Relaxed structures from a DFT study of S substituting for Al at the coincidence interface of Al3Sc(111) with Si-terminated 3C-SiC(111)

They can include metastable forms and reference structures, such as a clean host or a free molecule. Learned potentials proposed many of the starting structures, and made any amorphous part.

A slab (Al71C52SSc24Si52, net moment 1 μB), relaxed in r2SCAN with the first 42 atoms held:
200
Lattice="11.5584 0 0 -5.7792 10.0099 0 0 0 35.03" pbc="T T F"
Si 0.038 0.011 13.966
Si 3.166 0.738 13.956
Si 6.247 1.494 13.966
Si 9.35 2.297 14.007
Si 0.934 3.042 13.97
Si 4.047 3.822 13.999
Si 7.133 4.646 13.97
Si -1.353 5.386 13.966
Si 1.764 6.127 13.999
Si 4.901 6.952 13.999
Si -3.546 7.731 13.956
Si -0.467 8.432 13.956
Si 2.645 9.213 13.97
C 1.39 1.29 14.541
C 4.519 2.018 14.539
C -3.136 5.917 14.541
C -0.034 6.62 14.539
C 6.227 8.263 14.539
C -2.209 8.97 14.476
C 0.899 9.693 14.541
C 9.83 0.523 14.655
C 7.574 2.768 14.655
C -0.912 3.6 14.655
C 2.263 4.312 14.652
C 5.369 5.163 14.652
C 3.079 7.427 14.652
Al 4.756 1.57 16.538
Al -0.542 6.639 16.538
Al 6.497 8.692 16.538
Al 1.865 1.313 16.568
Al 10.68 1.352 16.554
Al 7.867 1.618 16.554
Al -2.055 3.921 16.554
Sc 6.381 3.928 16.563
Sc 0.688 4.052 16.563
Al -3.393 6.317 16.568
Sc 3.642 8.921 16.563
Al 0.681 9.271 16.568
Al 3.391 4.073 16.657
Al 5.011 6.259 16.657
Al 2.309 6.569 16.657
Sc -2.209 8.97 16.673
S 8.408 3.616 4.738
Si 0.007 0.011 6.466
Si 3.121 0.75 6.498
Si 9.232 2.443 6.509
Si 0.887 3.075 6.498
Si 4.015 3.817 6.473
Si 7.265 4.479 6.511
Si -1.321 5.384 6.486
Si 1.796 6.156 6.491
Si 4.931 6.905 6.461
Si -3.545 7.666 6.493
Si -0.435 8.447 6.501
Si 2.671 9.234 6.466
Si 6.245 1.524 6.556
C 9.761 0.576 6.979
C 5.419 5.077 6.981
C 1.341 1.282 7.068
C 4.452 2.033 7.082
C -0.893 3.594 7.091
C 2.238 4.358 7.065
C -3.097 5.871 7.093
C 0.023 6.662 7.076
C 3.15 7.431 7.051
C 6.233 8.211 7.052
C -2.217 8.96 7.066
C 0.899 9.724 7.083
C 7.53 2.765 7.274
Si 9.785 0.53 8.941
Si 5.373 5.104 8.943
Si 1.343 1.279 8.971
Si 4.453 2.038 8.985
Si -0.88 3.589 8.988
Si 2.238 4.356 8.968
Si -3.099 5.887 8.989
Si 0.018 6.659 8.975
Si 3.139 7.432 8.956
Si 6.237 8.208 8.957
Si -2.211 8.968 8.969
Si 0.907 9.727 8.985
Si 7.551 2.786 9.096
C 4.461 8.732 9.549
C 4.906 0.238 9.572
C 8.024 0.99 9.614
C -0.437 1.794 9.574
C 2.676 2.563 9.58
C 5.773 3.321 9.616
C 8.899 4.089 9.615
C 0.458 4.867 9.582
C 3.59 5.631 9.556
C 6.675 6.402 9.57
C -1.765 7.17 9.571
C 1.364 7.934 9.58
C -3.99 9.489 9.563
Si 4.909 0.233 11.466
Si 8.029 0.998 11.495
Si -0.437 1.789 11.474
Si 2.683 2.557 11.478
Si 5.781 3.315 11.498
Si 8.905 4.092 11.494
Si 0.449 4.869 11.478
Si 3.579 5.634 11.472
Si 6.674 6.409 11.472
Si -1.772 7.174 11.465
Si 1.352 7.932 11.477
Si 4.47 8.729 11.463
Si -3.983 9.493 11.459
C 0.016 0.01 12.066
C 3.133 0.767 12.052
C 6.255 1.512 12.073
C 9.35 2.295 12.107
C 0.892 3.082 12.081
C 4.015 3.845 12.103
C 7.115 4.594 12.087
C -1.336 5.371 12.076
C 1.799 6.135 12.091
C 4.896 6.926 12.087
C -3.556 7.689 12.05
C -0.422 8.443 12.053
C 2.704 9.219 12.089
Al 0.628 2.307 18.893
Sc 3.477 2.301 18.897
Al 6.431 2.31 18.887
Sc 9.351 2.297 18.922
Al 7.925 4.747 18.893
Al -0.738 4.821 18.888
Sc 6.507 7.218 18.899
Sc 0.731 7.384 18.894
Al 2.162 9.848 18.892
Al 5.022 9.773 18.887
Al -0.786 9.853 18.949
Al 2.079 4.806 18.961
Al 5.034 4.756 18.961
Al -2.153 7.3 18.95
Al 3.601 7.34 18.96
Al -3.682 9.761 18.95
Sc 6.465 0.646 21.247
Sc 0.667 0.622 21.252
Al 3.557 0.628 21.292
Al 9.355 0.623 21.281
Al -0.756 3.138 21.276
Al 2.104 3.136 21.28
Al 5.005 3.129 21.289
Al 7.897 3.135 21.275
Sc -2.199 5.628 21.25
Al 0.686 5.648 21.285
Sc 3.574 5.636 21.27
Al 6.467 5.618 21.284
Al -3.647 8.126 21.295
Al 5.028 8.129 21.296
Al -0.758 8.152 21.287
Al 2.142 8.154 21.281
Al -0.754 1.455 23.645
Al 2.12 1.46 23.646
Al 5.012 1.468 23.646
Al 7.902 1.472 23.631
Al -2.202 3.961 23.624
Al 3.57 3.966 23.644
Al -0.756 6.472 23.627
Al 2.138 6.467 23.648
Al 0.676 8.978 23.633
Sc 0.684 3.965 23.654
Sc 6.461 3.97 23.653
Al -3.649 6.469 23.662
Al 5.023 6.474 23.659
Al -5.099 8.965 23.66
Sc -2.211 8.973 23.661
Sc 3.568 8.976 23.654
Sc 9.351 2.301 25.946
Sc 0.681 7.305 25.944
Sc 3.567 2.302 25.975
Al 6.459 2.343 26.048
Al -0.731 4.785 26.029
Al 7.903 4.777 26.035
Al -2.186 7.319 26.037
Al 2.12 9.811 26.029
Al 0.682 2.322 26.063
Al 2.107 4.791 26.061
Al 5.03 4.803 26.052
Al 3.564 7.34 26.057
Sc 6.462 7.304 26.058
Al -3.648 9.796 26.055
Al -0.801 9.788 26.051
Al 4.985 9.798 26.056
Sc 6.451 0.639 28.331
Sc -2.153 5.604 28.332
Sc 0.675 0.589 28.366
Al 6.544 5.454 28.426
Sc 3.607 5.663 28.363
Al -3.451 8.159 28.427
Al 3.575 0.634 28.509
Al 9.305 0.676 28.463
Al -0.699 3.121 28.478
Al 2.123 3.138 28.515
Al 5.015 3.13 28.507
Al 7.919 3.114 28.496
Al 0.727 5.591 28.479
Al -0.737 8.139 28.494
Al 2.063 8.158 28.459

A slab (Al71C52SSc24Si52, net moment 12.8 μB), relaxed in r2SCAN with the first 42 atoms held:
200
Lattice="11.5584 0 0 -5.7792 10.0099 0 0 0 35.03" pbc="T T F"
Si 0.038 0.011 13.966
Si 3.166 0.738 13.956
Si 6.247 1.494 13.966
Si 9.35 2.297 14.007
Si 0.934 3.042 13.97
Si 4.047 3.822 13.999
Si 7.133 4.646 13.97
Si -1.353 5.386 13.966
Si 1.764 6.127 13.999
Si 4.901 6.952 13.999
Si -3.546 7.731 13.956
Si -0.467 8.432 13.956
Si 2.645 9.213 13.97
C 1.39 1.29 14.541
C 4.519 2.018 14.539
C -3.136 5.917 14.541
C -0.034 6.62 14.539
C 6.227 8.263 14.539
C -2.209 8.97 14.476
C 0.899 9.693 14.541
C 9.83 0.523 14.655
C 7.574 2.768 14.655
C -0.912 3.6 14.655
C 2.263 4.312 14.652
C 5.369 5.163 14.652
C 3.079 7.427 14.652
Al 4.756 1.57 16.538
Al -0.542 6.639 16.538
Al 6.497 8.692 16.538
Al 1.865 1.313 16.568
Al 10.68 1.352 16.554
Al 7.867 1.618 16.554
Al -2.055 3.921 16.554
Sc 6.381 3.928 16.563
Sc 0.688 4.052 16.563
Al -3.393 6.317 16.568
Sc 3.642 8.921 16.563
Al 0.681 9.271 16.568
Al 3.391 4.073 16.657
Al 5.011 6.259 16.657
Al 2.309 6.569 16.657
Sc -2.209 8.97 16.673
Si 3.125 0.759 6.491
Si 6.237 1.525 6.495
Si 9.35 2.297 6.496
Si 0.902 3.071 6.495
Si 4.013 3.837 6.494
Si 7.124 4.604 6.495
Si -1.321 5.378 6.494
Si 1.794 6.149 6.494
Si 4.905 6.915 6.494
Si -3.543 7.685 6.491
Si -0.428 8.457 6.491
Si 2.685 9.226 6.495
Si -5.763 9.998 6.495
C 9.798 0.501 7.078
C 1.347 1.275 7.076
C 4.458 2.041 7.075
C 7.57 2.808 7.078
C -0.877 3.583 7.078
C 2.236 4.353 7.08
C 5.347 5.118 7.08
C -3.101 5.888 7.076
C 0.015 6.662 7.076
C 3.129 7.429 7.08
C 6.239 8.199 7.076
C -2.208 8.97 7.069
C 0.907 9.739 7.076
Si 9.799 0.501 8.98
Si 1.348 1.276 8.979
Si 4.459 2.039 8.978
Si 7.57 2.806 8.98
Si -0.878 3.584 8.98
Si 2.236 4.355 8.982
Si 5.346 5.117 8.982
Si -3.102 5.888 8.979
Si 0.013 6.662 8.978
Si 3.131 7.429 8.982
Si 6.24 8.2 8.978
Si -2.209 8.97 8.971
Si 0.908 9.738 8.979
C 4.908 0.242 9.569
C 8.024 1.011 9.582
C -0.432 1.792 9.582
C 2.68 2.562 9.582
C 5.791 3.319 9.583
C 8.899 4.088 9.582
C 0.456 4.868 9.584
C 3.571 5.634 9.59
C 6.676 6.398 9.583
C -1.768 7.171 9.57
C 1.356 7.94 9.583
C 4.465 8.714 9.583
C -3.987 9.488 9.57
Si 4.91 0.235 11.464
Si 8.025 1.013 11.477
Si -0.434 1.792 11.477
Si 2.688 2.557 11.479
Si 5.794 3.31 11.48
Si 8.9 4.087 11.477
Si 0.446 4.87 11.48
Si 3.571 5.634 11.489
Si 6.677 6.408 11.479
Si -1.775 7.173 11.464
Si 1.348 7.937 11.48
Si 4.471 8.721 11.48
Si -3.982 9.493 11.464
C 0.017 0.01 12.069
C 3.135 0.768 12.053
C 6.256 1.513 12.069
C 9.35 2.297 12.101
C 0.894 3.083 12.083
C 4.023 3.842 12.098
C 7.117 4.591 12.083
C -1.341 5.368 12.069
C 1.793 6.138 12.098
C 4.897 6.921 12.098
C -3.556 7.689 12.053
C -0.426 8.444 12.053
C 2.701 9.227 12.083
Al 0.627 2.309 18.892
Sc 3.476 2.301 18.897
Al 6.43 2.31 18.888
Sc 9.351 2.297 18.923
Al 7.927 4.747 18.893
Al -0.737 4.821 18.888
Sc 6.509 7.218 18.901
Sc 0.731 7.384 18.895
Al -3.681 9.761 18.95
Al 2.161 9.848 18.892
Al 5.023 9.774 18.884
Al 2.078 4.806 18.959
Al 5.035 4.755 18.96
Al -2.152 7.299 18.95
Al 3.601 7.34 18.958
Al -0.787 9.853 18.951
Sc 0.669 0.626 21.247
Al 3.557 0.629 21.294
Sc 6.463 0.647 21.25
Al 9.354 0.627 21.281
Al -0.754 3.142 21.274
Al 2.105 3.137 21.277
Al 5.004 3.129 21.292
Al 7.899 3.136 21.279
Sc -2.199 5.627 21.252
Al 0.683 5.645 21.282
Sc 3.573 5.633 21.265
Al 6.466 5.619 21.287
Al -3.648 8.125 21.298
Al 5.028 8.129 21.292
Al -0.759 8.151 21.29
Al 2.138 8.153 21.28
Al -0.754 1.461 23.644
Al 7.903 1.478 23.636
Al -2.195 3.964 23.632
Sc 0.695 3.96 23.645
Al -0.755 6.465 23.634
Al 2.134 6.464 23.648
Al 5.023 6.476 23.644
Al -5.101 8.966 23.645
Al 0.672 8.977 23.639
Sc 3.561 8.98 23.641
Al 2.119 1.455 23.656
Al 5.015 1.468 23.651
Al 3.575 3.973 23.655
Sc 6.465 3.972 23.655
Al -3.651 6.472 23.678
Sc -2.21 8.97 23.664
Sc 3.589 2.292 25.982
Sc 9.353 2.32 25.965
Al -0.691 4.763 26.026
Al 5.044 4.805 26.05
Al 7.909 4.803 26.042
Al -2.206 7.302 26.043
Sc 0.667 7.296 25.961
Al 3.53 7.32 25.985
Al 2.127 9.807 26.04
Al 4.985 9.838 25.984
Al 0.701 2.305 26.076
Al 6.466 2.351 26.059
Al 2.133 4.785 26.073
Sc 6.418 7.331 26.09
Al -3.639 9.785 26.054
Al -0.803 9.781 26.06
Sc 6.45 0.642 28.338
Sc -2.07 5.558 28.317
Sc 0.647 0.441 28.36
Sc 3.72 5.765 28.356
Al 3.544 0.574 28.519
Al 9.3 0.65 28.469
Al -0.651 3.07 28.5
Al 2.162 3.118 28.525
Al 7.967 3.093 28.536
Al 5.054 3.192 28.519
Al 6.674 5.503 28.518
Al 0.795 5.574 28.498
Al -3.429 8.027 28.516
Al -0.696 8.112 28.534
Al 2.085 8.178 28.463
S 5.681 7.759 28.73

A slab (Al71C52SSc24Si52, net moment 10.8 μB), relaxed in r2SCAN with the first 42 atoms held:
200
Lattice="11.5584 0 0 -5.7792 10.0099 0 0 0 35.03" pbc="T T F"
Si 0.038 0.011 13.966
Si 3.166 0.738 13.956
Si 6.247 1.494 13.966
Si 9.35 2.297 14.007
Si 0.934 3.042 13.97
Si 4.047 3.822 13.999
Si 7.133 4.646 13.97
Si -1.353 5.386 13.966
Si 1.764 6.127 13.999
Si 4.901 6.952 13.999
Si -3.546 7.731 13.956
Si -0.467 8.432 13.956
Si 2.645 9.213 13.97
C 1.39 1.29 14.541
C 4.519 2.018 14.539
C -3.136 5.917 14.541
C -0.034 6.62 14.539
C 6.227 8.263 14.539
C -2.209 8.97 14.476
C 0.899 9.693 14.541
C 9.83 0.523 14.655
C 7.574 2.768 14.655
C -0.912 3.6 14.655
C 2.263 4.312 14.652
C 5.369 5.163 14.652
C 3.079 7.427 14.652
Al 4.756 1.57 16.538
Al -0.542 6.639 16.538
Al 6.497 8.692 16.538
Al 1.865 1.313 16.568
Al 10.68 1.352 16.554
Al 7.867 1.618 16.554
Al -2.055 3.921 16.554
Sc 6.381 3.928 16.563
Sc 0.688 4.052 16.563
Al -3.393 6.317 16.568
Sc 3.642 8.921 16.563
Al 0.681 9.271 16.568
Al 3.391 4.073 16.657
Al 5.011 6.259 16.657
Al 2.309 6.569 16.657
Sc -2.209 8.97 16.673
S -2.267 6.684 4.729
Si 3.122 0.749 6.488
Si 6.238 1.522 6.5
Si 9.336 2.302 6.466
Si 0.895 3.092 6.46
Si 4.009 3.83 6.496
Si -1.44 5.524 6.501
Si 1.782 6.149 6.491
Si 4.909 6.892 6.468
Si -3.402 7.56 6.498
Si -0.419 8.467 6.484
Si 2.689 9.228 6.485
Si -5.744 9.993 6.456
Si 7.123 4.6 6.561
C -0.912 3.657 6.974
C 6.309 8.16 6.97
C 9.812 0.501 7.056
C 1.341 1.284 7.057
C 4.454 2.031 7.075
C 7.568 2.797 7.09
C 2.23 4.356 7.073
C 5.336 5.108 7.092
C 0 6.672 7.082
C 3.133 7.428 7.067
C -2.202 8.957 7.075
C 0.918 9.744 7.079
C -3.145 5.846 7.266
Si -0.892 3.612 8.939
Si 6.267 8.187 8.935
Si 9.805 0.503 8.958
Si 1.345 1.281 8.96
Si 4.457 2.035 8.978
Si 7.571 2.797 8.991
Si 2.231 4.355 8.977
Si 5.338 5.113 8.994
Si 0.012 6.667 8.983
Si 3.134 7.428 8.97
Si -2.205 8.97 8.975
Si 0.912 9.736 8.978
Si -3.123 5.868 9.089
C -0.436 1.81 9.548
C 4.484 8.71 9.549
C 4.911 0.239 9.57
C 8.031 1.004 9.582
C 2.677 2.562 9.576
C 5.789 3.314 9.587
C 8.9 4.07 9.613
C 0.45 4.87 9.574
C 3.564 5.633 9.59
C 6.657 6.4 9.613
C -1.768 7.173 9.597
C 1.359 7.94 9.58
C -3.987 9.489 9.554
Si 4.912 0.234 11.465
Si 8.029 1.008 11.477
Si -0.435 1.799 11.461
Si 2.686 2.556 11.475
Si 5.793 3.308 11.483
Si 8.905 4.074 11.495
Si 0.443 4.868 11.476
Si 3.566 5.633 11.489
Si 6.663 6.413 11.496
Si -1.77 7.178 11.479
Si 1.35 7.936 11.478
Si 4.48 8.72 11.463
Si -3.984 9.493 11.456
C 3.134 0.767 12.049
C 0.017 0.014 12.057
C 6.259 1.511 12.069
C 9.353 2.29 12.107
C 0.893 3.083 12.078
C 4.021 3.841 12.096
C 7.116 4.59 12.086
C -1.341 5.367 12.073
C 1.79 6.136 12.096
C 4.889 6.923 12.102
C -3.558 7.692 12.056
C -0.421 8.447 12.058
C 2.707 9.223 12.076
Al 0.628 2.307 18.893
Sc 3.477 2.301 18.897
Al 6.431 2.31 18.887
Sc 9.351 2.297 18.922
Al 7.925 4.747 18.893
Al -0.738 4.821 18.887
Sc 6.507 7.218 18.898
Sc 0.731 7.384 18.894
Al 2.162 9.848 18.892
Al 5.022 9.773 18.887
Al -0.786 9.853 18.949
Al 2.079 4.806 18.961
Al 5.034 4.756 18.961
Al -2.153 7.3 18.95
Al 3.601 7.34 18.96
Al -3.682 9.761 18.951
Sc 6.465 0.646 21.247
Sc 0.667 0.622 21.252
Al 3.557 0.628 21.292
Al 9.355 0.623 21.281
Al -0.756 3.138 21.276
Al 2.104 3.136 21.28
Al 5.005 3.129 21.289
Al 7.897 3.135 21.275
Sc -2.2 5.628 21.25
Al 0.685 5.647 21.285
Sc 3.574 5.636 21.27
Al 6.466 5.617 21.284
Al -3.647 8.126 21.295
Al 5.027 8.129 21.296
Al -0.759 8.152 21.286
Al 2.142 8.154 21.281
Al -0.754 1.455 23.645
Al 2.12 1.46 23.646
Al 5.012 1.468 23.647
Al 7.902 1.472 23.631
Al -2.202 3.961 23.624
Al 3.57 3.966 23.644
Al -0.756 6.472 23.627
Al 2.138 6.467 23.648
Al 0.676 8.978 23.633
Sc 0.684 3.965 23.654
Sc 6.461 3.97 23.653
Al -3.649 6.469 23.662
Al 5.023 6.474 23.659
Al -5.099 8.966 23.66
Sc -2.211 8.973 23.661
Sc 3.567 8.976 23.654
Sc 9.351 2.301 25.947
Sc 0.681 7.305 25.944
Sc 3.567 2.302 25.975
Al 6.459 2.343 26.048
Al -0.731 4.785 26.029
Al 7.903 4.777 26.036
Al -2.186 7.319 26.037
Al 2.12 9.811 26.029
Al 0.682 2.322 26.063
Al 2.108 4.791 26.061
Al 5.03 4.803 26.052
Al 3.564 7.34 26.057
Sc 6.462 7.304 26.058
Al -3.648 9.796 26.055
Al -0.801 9.788 26.051
Al 4.985 9.798 26.056
Sc 6.451 0.639 28.332
Sc -2.153 5.604 28.333
Sc 0.675 0.589 28.366
Al 6.544 5.454 28.426
Sc 3.608 5.664 28.363
Al -3.451 8.159 28.427
Al 3.575 0.634 28.509
Al 9.304 0.676 28.463
Al -0.699 3.121 28.478
Al 2.123 3.138 28.515
Al 5.015 3.13 28.507
Al 7.919 3.114 28.496
Al 0.727 5.591 28.479
Al -0.737 8.14 28.494
Al 2.064 8.159 28.459
